Relaxed structures: P6/mmm BaAg5(10-10) on Fm-3m NaCl(100)

5 cells of BaAg5(10-10) on 8 of NaCl(100), with [1-210] along [001]; the film is strained by −2.2% and −4.7% in the plane and +4.5% along its normal. The learned potential PET-MAD placed the film on the substrate, for up to three pairs of terminations. DFT then relaxed up to 6 Å on each side of the interface, with the rest of the substrate held and the rest of the film rigid, and the same atoms of each slab alone.

The interface (75 Ag, 15 Ba, 56 Cl and 56 Na atoms), relaxed in r2SCAN+rVV10:
202
Lattice="3.9255 3.9255 0 -15.7018 15.7018 0 0 0 48" pbc="T T F"
Cl -1.96 1.96 7.12
Cl -5.885 5.886 7.12
Cl -1.96 5.886 7.12
Cl -9.811 9.811 7.12
Cl -5.885 9.811 7.12
Cl -13.736 13.737 7.12
Cl -9.811 13.737 7.12
Cl -13.736 17.662 7.12
Na -3.922 3.925 7.226
Na 0.003 3.925 7.226
Na -7.848 7.85 7.226
Na -3.922 7.85 7.226
Na -11.773 11.775 7.226
Na -7.848 11.775 7.226
Na -15.698 15.701 7.226
Na -11.773 15.701 7.226
Na -1.952 1.968 9.934
Na -5.877 5.893 9.934
Na -1.952 5.893 9.934
Na -9.803 9.819 9.934
Na -5.877 9.819 9.934
Na -13.728 13.744 9.934
Na -9.803 13.744 9.934
Na -13.728 17.669 9.934
Cl -3.923 3.925 9.965
Cl 0.002 3.925 9.965
Cl -7.848 7.85 9.965
Cl -3.923 7.85 9.965
Cl -11.774 11.776 9.965
Cl -7.848 11.776 9.965
Cl -15.699 15.701 9.965
Cl -11.774 15.701 9.965
Na 0 0 12.732
Cl -1.963 1.963 12.732
Cl 1.963 1.963 12.732
Na -3.925 3.925 12.732
Na 0 3.926 12.732
Cl -5.888 5.888 12.732
Cl -1.963 5.888 12.732
Na -7.851 7.851 12.732
Na -3.925 7.851 12.732
Cl -9.814 9.814 12.732
Cl -5.888 9.814 12.732
Na -11.776 11.776 12.732
Na -7.851 11.776 12.732
Cl -13.739 13.739 12.732
Cl -9.814 13.739 12.732
Na -11.776 15.702 12.732
Cl 0 0 15.508
Na -1.963 1.963 15.508
Na 1.963 1.963 15.508
Cl -3.925 3.925 15.508
Cl 0 3.926 15.508
Na -5.888 5.888 15.508
Na -1.963 5.888 15.508
Cl -7.851 7.851 15.508
Cl -3.925 7.851 15.508
Na -9.814 9.814 15.508
Na -5.888 9.814 15.508
Cl -11.776 11.776 15.508
Cl -7.851 11.776 15.508
Na -13.739 13.739 15.508
Na -9.814 13.739 15.508
Cl -11.776 15.702 15.508
Na 0 0 18.284
Cl -1.963 1.963 18.284
Cl 1.963 1.963 18.284
Na -3.925 3.925 18.284
Na 0 3.926 18.284
Cl -5.888 5.888 18.284
Cl -1.963 5.888 18.284
Na -7.851 7.851 18.284
Na -3.925 7.851 18.284
Cl -9.814 9.814 18.284
Cl -5.888 9.814 18.284
Na -11.776 11.776 18.284
Na -7.851 11.776 18.284
Cl -13.739 13.739 18.284
Cl -9.814 13.739 18.284
Na -11.776 15.702 18.284
Cl -7.885 11.727 21.047
Cl -11.826 15.669 21.049
Na 1.979 2.018 21.079
Cl -0.058 3.884 21.067
Cl -3.902 3.951 21.054
Na 1.924 5.822 21.095
Na -1.932 5.914 21.052
Cl -3.966 7.789 21.069
Cl -7.834 7.896 21.073
Na -5.835 9.829 21.08
Na -2.032 9.774 21.098
Cl -11.737 11.813 21.081
Na -5.945 13.704 21.056
Na -9.773 13.781 21.114
Cl -15.653 15.718 21.071
Na -9.845 17.605 21.057
Na -3.788 4.067 23.78
Cl -1.84 6.003 23.825
Na -7.992 11.563 23.761
Cl -6.073 13.613 23.824
Na -11.992 15.566 23.768
Cl -9.936 17.478 23.828
Cl 2.051 2.128 23.86
Na -0.214 3.781 23.902
Cl 1.847 5.698 23.853
Na -4.07 7.623 23.894
Na -7.76 8.053 23.882
Cl -2.163 9.685 23.87
Cl -5.728 9.89 23.854
Cl -9.686 13.873 23.909
Na -15.495 15.796 23.869
Na -11.621 11.924 23.966
Ba 2.094 3.6 26.937
Ba -4.183 9.895 26.933
Ba -1.112 6.68 26.98
Ba -7.216 13.151 26.957
Ba -10.348 16.27 26.953
Ag -1.372 3.282 27.191
Ag -4.506 6.423 27.182
Ag -7.702 9.51 27.185
Ag -10.871 12.622 27.194
Ag -13.983 15.792 27.176
Ag 0.147 1.657 28.883
Ag -3.024 4.768 28.892
Ag -6.128 7.942 28.882
Ag -9.219 11.131 28.889
Ag -12.365 14.27 28.887
Ag -0.452 4.202 29.747
Ag 1.504 6.148 29.683
Ag -3.585 7.341 29.743
Ag -1.641 9.298 29.682
Ag -6.683 10.518 29.696
Ag -4.742 12.477 29.723
Ag -9.81 13.684 29.683
Ag -12.979 16.805 29.698
Ag -11.019 18.746 29.718
Ag -7.857 15.635 29.754
Ag 2.121 3.63 30.517
Ag -1.026 6.765 30.527
Ag -4.159 9.913 30.517
Ag -7.286 13.063 30.521
Ag -10.43 16.205 30.52
Ba 0.161 1.672 32.316
Ba -2.979 4.812 32.316
Ag 0.554 5.205 32.316
Ba -6.12 7.953 32.316
Ag -2.586 8.345 32.316
Ba -9.26 11.093 32.316
Ag -5.726 11.485 32.316
Ba -12.4 14.233 32.316
Ag -8.867 14.626 32.316
Ag -12.007 17.766 32.316
Ag 2.125 3.635 34.076
Ag -1.015 6.775 34.076
Ag -4.156 9.915 34.076
Ag -7.296 13.056 34.076
Ag -10.437 16.196 34.076
Ag -0.428 4.223 34.952
Ag 1.535 6.186 34.952
Ag -3.568 7.363 34.952
Ag -1.606 9.327 34.952
Ag -6.708 10.504 34.952
Ag -4.746 12.467 34.952
Ag -9.849 13.644 34.952
Ag -7.886 15.607 34.952
Ag -12.989 16.785 34.952
Ag -11.027 18.748 34.952
Ag 0.162 1.672 35.828
Ag -2.978 4.812 35.828
Ag -6.118 7.952 35.828
Ag -9.259 11.093 35.828
Ag -12.399 14.233 35.828
Ag -1.408 3.244 37.551
Ba 2.119 3.638 37.586
Ag -4.548 6.385 37.551
Ba -1.021 6.779 37.586
Ag -7.688 9.525 37.551
Ba -4.161 9.919 37.586
Ag -10.829 12.665 37.551
Ba -7.302 13.059 37.586
Ag -13.969 15.806 37.551
Ba -10.442 16.2 37.586
Ag 0.16 1.675 39.394
Ag -2.981 4.815 39.394
Ag -6.121 7.955 39.394
Ag -9.261 11.096 39.394
Ag -12.402 14.236 39.394
Ag -0.416 4.239 40.097
Ag 1.52 6.176 40.095
Ag -3.556 7.379 40.097
Ag -1.62 9.316 40.095
Ag -6.697 10.52 40.097
Ag -4.76 12.456 40.095
Ag -9.837 13.66 40.097
Ag -7.901 15.597 40.095
Ag -12.977 16.8 40.097
Ag -11.041 18.737 40.095
Ag 2.122 3.638 40.91
Ag -1.018 6.779 40.91
Ag -4.159 9.919 40.91
Ag -7.299 13.059 40.91
Ag -10.439 16.2 40.91

The strained slab of P6/mmm BaAg5(10-10) alone (75 Ag and 15 Ba atoms), relaxed in r2SCAN+rVV10:
90
Lattice="3.9255 3.9255 0 -15.7018 15.7018 0 0 0 28" pbc="T T F"
Ba 2.105 3.616 7.02
Ba -1.035 6.756 7.02
Ba -4.176 9.896 7.02
Ba -7.316 13.037 7.02
Ba -10.457 16.177 7.02
Ag -1.426 3.222 7.249
Ag -4.567 6.362 7.249
Ag -7.707 9.502 7.249
Ag -10.847 12.643 7.249
Ag -13.988 15.783 7.249
Ag 0.146 1.654 8.966
Ag -2.994 4.794 8.966
Ag -6.135 7.935 8.966
Ag -9.275 11.075 8.966
Ag -12.416 14.216 8.966
Ag -0.436 4.212 9.775
Ag 1.51 6.159 9.777
Ag -3.577 7.352 9.775
Ag -1.63 9.299 9.777
Ag -6.717 10.492 9.775
Ag -4.77 12.439 9.777
Ag -9.857 13.633 9.775
Ag -7.911 15.58 9.777
Ag -12.998 16.773 9.775
Ag -11.051 18.72 9.777
Ag 2.109 3.616 10.603
Ag -1.032 6.757 10.603
Ag -4.172 9.897 10.603
Ag -7.312 13.037 10.603
Ag -10.453 16.178 10.603
Ba 0.146 1.653 12.386
Ba -2.994 4.793 12.386
Ag 0.539 5.185 12.386
Ba -6.135 7.933 12.386
Ag -2.601 8.325 12.386
Ba -9.275 11.074 12.386
Ag -5.742 11.466 12.386
Ba -12.415 14.214 12.386
Ag -8.882 14.606 12.386
Ag -12.022 17.747 12.386
Ag 2.11 3.615 14.146
Ag -1.031 6.756 14.146
Ag -4.171 9.896 14.146
Ag -7.311 13.036 14.146
Ag -10.452 16.177 14.146
Ag -0.443 4.204 15.022
Ag 1.519 6.167 15.022
Ag -3.583 7.344 15.022
Ag -1.621 9.307 15.022
Ag -6.723 10.484 15.022
Ag -4.761 12.448 15.022
Ag -9.864 13.625 15.022
Ag -7.902 15.588 15.022
Ag -13.004 16.765 15.022
Ag -11.042 18.728 15.022
Ag 0.147 1.652 15.898
Ag -2.993 4.792 15.898
Ag -6.134 7.933 15.898
Ag -9.274 11.073 15.898
Ag -12.414 14.213 15.898
Ag -1.423 3.225 17.621
Ag -4.563 6.365 17.621
Ag -7.704 9.505 17.621
Ag -10.844 12.646 17.621
Ag -13.984 15.786 17.621
Ba 2.104 3.619 17.656
Ba -1.036 6.759 17.656
Ba -4.176 9.899 17.656
Ba -7.317 13.04 17.656
Ba -10.457 16.18 17.656
Ag 0.144 1.655 19.464
Ag -2.996 4.796 19.464
Ag -6.136 7.936 19.464
Ag -9.277 11.076 19.464
Ag -12.417 14.217 19.464
Ag -0.431 4.22 20.167
Ag 1.505 6.156 20.165
Ag -3.572 7.36 20.167
Ag -1.635 9.296 20.165
Ag -6.712 10.5 20.167
Ag -4.776 12.437 20.165
Ag -9.852 13.641 20.167
Ag -7.916 15.577 20.165
Ag -12.993 16.781 20.167
Ag -11.056 18.718 20.165
Ag 2.107 3.619 20.98
Ag -1.034 6.759 20.98
Ag -4.174 9.9 20.98
Ag -7.314 13.04 20.98
Ag -10.455 16.18 20.98

The interface (75 Ag, 15 Ba, 56 Cl and 56 Na atoms), relaxed in r2SCAN+rVV10:
202
Lattice="3.9255 3.9255 0 -15.7018 15.7018 0 0 0 48" pbc="T T F"
Cl -1.96 1.96 7.36
Cl -5.885 5.886 7.36
Cl -1.96 5.886 7.36
Cl -9.811 9.811 7.36
Cl -5.885 9.811 7.36
Cl -13.736 13.737 7.36
Cl -9.811 13.737 7.36
Cl -13.736 17.662 7.36
Na -3.922 3.925 7.466
Na 0.003 3.925 7.466
Na -7.848 7.85 7.466
Na -3.922 7.85 7.466
Na -11.773 11.775 7.466
Na -7.848 11.775 7.466
Na -15.698 15.701 7.466
Na -11.773 15.701 7.466
Na -1.952 1.968 10.174
Cl -3.923 3.925 10.205
Cl 0.002 3.925 10.205
Na -5.877 5.893 10.174
Na -1.952 5.893 10.174
Cl -7.848 7.85 10.205
Cl -3.923 7.85 10.205
Na -9.803 9.819 10.174
Na -5.877 9.819 10.174
Cl -11.774 11.776 10.205
Cl -7.848 11.776 10.205
Na -13.728 13.744 10.174
Na -9.803 13.744 10.174
Cl -15.699 15.701 10.205
Cl -11.774 15.701 10.205
Na -13.728 17.669 10.174
Na 0 0 12.972
Cl -1.963 1.963 12.972
Cl 1.963 1.963 12.972
Na -3.925 3.925 12.972
Na 0 3.926 12.972
Cl -5.888 5.888 12.972
Cl -1.963 5.888 12.972
Na -7.851 7.851 12.972
Na -3.925 7.851 12.972
Cl -9.814 9.814 12.972
Cl -5.888 9.814 12.972
Na -11.776 11.776 12.972
Na -7.851 11.776 12.972
Cl -13.739 13.739 12.972
Cl -9.814 13.739 12.972
Na -11.776 15.702 12.972
Cl 0 0 15.748
Na -1.963 1.963 15.748
Na 1.963 1.963 15.748
Cl -3.925 3.925 15.748
Cl 0 3.926 15.748
Na -5.888 5.888 15.748
Na -1.963 5.888 15.748
Cl -7.851 7.851 15.748
Cl -3.925 7.851 15.748
Na -9.814 9.814 15.748
Na -5.888 9.814 15.748
Cl -11.776 11.776 15.748
Cl -7.851 11.776 15.748
Na -13.739 13.739 15.748
Na -9.814 13.739 15.748
Cl -11.776 15.702 15.748
Na 0 0 18.524
Cl -1.963 1.963 18.524
Cl 1.963 1.963 18.524
Na -3.925 3.925 18.524
Na 0 3.926 18.524
Cl -5.888 5.888 18.524
Cl -1.963 5.888 18.524
Na -7.851 7.851 18.524
Na -3.925 7.851 18.524
Cl -9.814 9.814 18.524
Cl -5.888 9.814 18.524
Na -11.776 11.776 18.524
Na -7.851 11.776 18.524
Cl -13.739 13.739 18.524
Cl -9.814 13.739 18.524
Na -11.776 15.702 18.524
Na -1.939 1.974 21.308
Na 1.992 1.995 21.319
Cl 0.011 3.946 21.32
Na -2.001 5.86 21.3
Cl -3.965 7.813 21.322
Cl -0.027 7.815 21.314
Na -9.815 9.826 21.314
Na -5.925 9.771 21.292
Na -2.001 9.776 21.319
Cl -3.968 11.742 21.311
Cl -11.758 11.802 21.317
Cl -7.844 11.777 21.32
Na -13.692 13.789 21.28
Na -9.79 13.758 21.318
Cl -15.668 15.732 21.318
Cl -11.729 15.749 21.307
Cl -1.909 1.991 24.11
Cl 2.035 2.033 24.111
Na 0.053 3.986 24.086
Cl -2.046 5.816 24.099
Na -0.09 7.747 24.067
Na -4.011 7.772 24.123
Cl -5.98 9.72 24.085
Cl -2.054 9.724 24.107
Cl -9.815 9.84 24.115
Na -4.047 11.671 24.061
Na -11.756 11.827 24.097
Na -7.822 11.799 24.094
Cl -13.632 13.849 24.064
Cl -9.767 13.785 24.112
Na -15.628 15.752 24.107
Na -11.644 15.832 24.06
Ag -0.358 2.175 26.682
Ag -3.36 5.425 26.679
Ag -6.493 8.591 26.671
Ag -9.742 11.598 26.692
Ag -12.929 14.707 26.668
Ag -5.956 5.988 27.387
Ag -10.334 14.158 27.429
Ag -13.484 17.303 27.402
Ag -2.846 2.85 27.518
Ag -0.878 4.742 27.537
Ag -9.077 9.091 27.494
Ag -7.186 11.062 27.549
Ag -8.339 16.152 27.548
Ag -4.019 7.911 27.56
Ag -11.485 19.294 27.552
Ag -10.942 16.698 28.128
Ag 1.662 4.17 28.162
Ag -1.455 7.354 28.154
Ag -4.581 10.481 28.159
Ag -7.752 13.605 28.165
Ba -0.288 2.212 29.992
Ba -3.438 5.369 29.99
Ag 0.102 5.759 30.031
Ba -6.567 8.497 29.988
Ag -3.014 8.92 30.019
Ba -9.719 11.647 29.996
Ag -6.169 12.044 30.03
Ba -12.866 14.774 29.98
Ag -9.35 15.155 30.018
Ag -12.486 18.283 30.016
Ag 1.668 4.182 31.754
Ag -1.472 7.322 31.754
Ag -4.613 10.463 31.754
Ag -7.753 13.603 31.754
Ag -10.893 16.743 31.754
Ag -0.884 4.77 32.63
Ag 1.078 6.734 32.63
Ag -4.025 7.911 32.63
Ag -2.063 9.874 32.63
Ag -7.165 11.051 32.63
Ag -5.203 13.014 32.63
Ag -10.305 14.191 32.63
Ag -8.343 16.155 32.63
Ag -13.446 17.332 32.63
Ag -11.484 19.295 32.63
Ag -0.295 2.219 33.506
Ag -3.435 5.359 33.506
Ag -6.575 8.5 33.506
Ag -9.716 11.64 33.506
Ag -12.856 14.78 33.506
Ag -1.865 3.789 35.266
Ba 1.667 4.182 35.266
Ag -5.005 6.929 35.266
Ba -1.473 7.322 35.266
Ag -8.146 10.07 35.266
Ba -4.614 10.463 35.266
Ag -11.286 13.21 35.266
Ba -7.754 13.603 35.266
Ag -14.427 16.351 35.266
Ba -10.894 16.744 35.266
Ag -0.296 2.22 37.049
Ag -3.436 5.361 37.049
Ag -6.576 8.501 37.049
Ag -9.717 11.641 37.049
Ag -12.857 14.782 37.049
Ag -0.895 4.761 37.879
Ag 1.084 6.74 37.876
Ag -4.036 7.902 37.879
Ag -2.057 9.88 37.876
Ag -7.176 11.042 37.879
Ag -5.197 13.021 37.876
Ag -10.316 14.182 37.879
Ag -8.338 16.161 37.876
Ag -13.457 17.323 37.879
Ag -11.478 19.302 37.876
Ag 1.667 4.183 38.686
Ag -1.474 7.323 38.686
Ag -4.614 10.464 38.686
Ag -7.754 13.604 38.686
Ag -10.895 16.744 38.686
Ag 0.096 5.752 40.403
Ag -3.045 8.893 40.403
Ag -6.185 12.033 40.403
Ag -9.325 15.173 40.403
Ag -12.466 18.314 40.403
Ba -0.298 2.22 40.633
Ba -3.439 5.36 40.633
Ba -6.579 8.501 40.633
Ba -9.719 11.641 40.633
Ba -12.86 14.781 40.633

The strained slab of P6/mmm BaAg5(10-10) alone (75 Ag and 15 Ba atoms), relaxed in r2SCAN+rVV10:
90
Lattice="3.9255 3.9255 0 -15.7018 15.7018 0 0 0 28" pbc="T T F"
Ag -0.297 2.222 7.019
Ag -3.433 5.368 7.019
Ag -6.577 8.504 7.019
Ag -9.717 11.646 7.019
Ag -12.854 14.788 7.019
Ag -0.896 4.759 7.839
Ag 1.092 6.753 7.838
Ag -4.039 7.901 7.842
Ag -2.046 9.89 7.839
Ag -7.18 11.039 7.844
Ag -5.189 13.031 7.836
Ag -10.32 14.18 7.84
Ag -8.329 16.173 7.837
Ag -13.462 17.323 7.841
Ag -11.467 19.311 7.838
Ag 1.671 4.188 8.525
Ag -1.473 7.324 8.525
Ag -4.611 10.468 8.524
Ag -7.753 13.607 8.521
Ag -10.895 16.746 8.524
Ba -0.295 2.222 10.344
Ba -3.436 5.361 10.342
Ba -6.576 8.503 10.342
Ba -9.716 11.643 10.341
Ba -12.855 14.782 10.343
Ag 0.101 5.754 10.379
Ag -3.039 8.895 10.379
Ag -6.18 12.036 10.379
Ag -9.319 15.177 10.379
Ag -12.461 18.315 10.379
Ag 1.67 4.183 12.102
Ag -1.47 7.323 12.102
Ag -4.61 10.463 12.102
Ag -7.751 13.604 12.102
Ag -10.891 16.744 12.102
Ag -0.882 4.771 12.977
Ag 1.08 6.735 12.978
Ag -4.022 7.912 12.977
Ag -2.06 9.875 12.978
Ag -7.163 11.052 12.977
Ag -5.201 13.015 12.978
Ag -10.303 14.192 12.977
Ag -8.341 16.156 12.978
Ag -13.444 17.333 12.977
Ag -11.481 19.296 12.978
Ag -0.292 2.22 13.854
Ag -3.433 5.36 13.854
Ag -6.573 8.501 13.854
Ag -9.713 11.641 13.854
Ag -12.854 14.781 13.854
Ag -1.863 3.79 15.614
Ba 1.669 4.183 15.614
Ag -5.003 6.93 15.614
Ba -1.471 7.323 15.614
Ag -8.143 10.071 15.614
Ba -4.611 10.464 15.614
Ag -11.284 13.211 15.614
Ba -7.752 13.604 15.614
Ag -14.424 16.351 15.614
Ba -10.892 16.744 15.614
Ag -0.293 2.221 17.397
Ag -3.434 5.361 17.397
Ag -6.574 8.502 17.397
Ag -9.714 11.642 17.397
Ag -12.855 14.783 17.397
Ag -0.893 4.762 18.227
Ag 1.086 6.741 18.224
Ag -4.033 7.903 18.227
Ag -2.054 9.881 18.224
Ag -7.174 11.043 18.227
Ag -5.195 13.022 18.224
Ag -10.314 14.183 18.227
Ag -8.335 16.162 18.224
Ag -13.454 17.324 18.227
Ag -11.476 19.302 18.224
Ag 1.669 4.184 19.034
Ag -1.471 7.324 19.034
Ag -4.612 10.465 19.034
Ag -7.752 13.605 19.034
Ag -10.892 16.745 19.034
Ag 0.098 5.753 20.751
Ag -3.042 8.893 20.751
Ag -6.183 12.034 20.751
Ag -9.323 15.174 20.751
Ag -12.463 18.315 20.751
Ba -0.296 2.221 20.981
Ba -3.436 5.361 20.981
Ba -6.577 8.501 20.981
Ba -9.717 11.642 20.981
Ba -12.857 14.782 20.981
